Relaxed surfaces of TiMoRu2P2 (P21/m)

Miller indices refer to the conventional cell with roughly a = 6.1 Å, b = 3.8 Å, c = 7.0 Å, beta = 90.1°. A slab's termination, or an adsorbate's site, needn't be the most stable one. Unless it was free, the lattice is the bulk crystal's, which may come from another functional.

A (010) slab with N added as an adsorbate (4 Mo, 1 N, 8 P, 8 Ru and 4 Ti atoms), relaxed in RPBE with the first 12 atoms held:
25
Lattice="6.1383 0 0 -0.0211 7.0575 0 0 0 20.5065" pbc="T T F"
P 4.469 4.517 6.106
P 1.526 6.198 6.085
Ru 5.31 6.73 6.096
Ru 2.21 3.845 6.153
Mo 2.847 1.207 6.309
Ti 5.87 2.344 6.304
P 4.641 0.761 8.038
Ru 3.993 3.088 8.044
Ti 0.182 4.868 7.992
Mo 3.192 5.814 7.989
Ru 0.889 0.504 8.055
P 1.619 2.704 8.059
P 1.478 6.261 9.939
Mo 2.923 1.196 9.989
Ti 5.92 2.172 10.028
Ru 2.151 3.965 9.977
P 4.505 4.363 9.99
Ru 5.255 6.539 9.959
P 1.654 2.532 11.846
Ru 3.959 3.085 11.824
Ru 0.854 0.343 11.907
P 4.594 0.76 11.919
Ti 0.26 4.752 11.883
Mo 3.096 5.814 11.88
N 1.58 5.71 12.976

A (010) slab with N added as an adsorbate (4 Mo, 1 N, 8 P, 8 Ru and 4 Ti atoms), relaxed in RPBE with the first 12 atoms held:
25
Lattice="6.1383 0 0 -0.0211 7.0575 0 0 0 20.5065" pbc="T T F"
P 4.469 4.517 6.106
P 1.526 6.198 6.085
Ru 5.31 6.73 6.096
Ru 2.21 3.845 6.153
Mo 2.847 1.207 6.309
Ti 5.87 2.344 6.304
P 4.641 0.761 8.038
Ru 3.993 3.088 8.044
Ti 0.182 4.868 7.992
Mo 3.192 5.814 7.989
Ru 0.889 0.504 8.055
P 1.619 2.704 8.059
Ti 5.894 2.277 9.752
P 4.412 4.464 9.926
Mo 2.964 1.165 9.994
P 1.511 6.274 10.005
Ru 2.141 3.787 10.101
Ru 5.318 6.594 10.053
Ti 0.186 4.738 11.74
Ru 0.59 1.732 11.817
Ru 4.23 3.148 11.838
P 4.501 0.739 11.94
Mo 3.003 5.813 11.876
P 2.112 3.285 12.663
N 1.685 4.944 13.063

A (010) slab (4 Mo, 8 P, 8 Ru and 4 Ti atoms), relaxed in RPBE with the first 12 atoms held:
24
Lattice="6.1383 0 0 -0.0211 7.0575 0 0 0 20.5065" pbc="T T F"
P 4.469 4.517 6.106
P 1.526 6.198 6.085
Ru 5.31 6.73 6.096
Ru 2.21 3.845 6.153
Mo 2.847 1.207 6.309
Ti 5.87 2.344 6.304
P 4.641 0.761 8.038
Ru 3.993 3.088 8.044
Ti 0.182 4.868 7.992
Mo 3.192 5.814 7.989
Ru 0.889 0.504 8.055
P 1.619 2.704 8.059
P 4.495 4.357 9.946
Mo 2.926 1.246 10.019
Ti 5.935 2.193 10.019
Ru 2.124 3.971 9.961
P 1.477 6.298 9.969
Ru 5.23 6.556 9.954
Ti 0.241 4.711 11.701
Mo 3.262 5.858 11.703
Ru 0.812 0.33 11.913
P 4.59 0.861 11.92
P 1.645 2.545 11.9
Ru 3.905 3.218 11.854
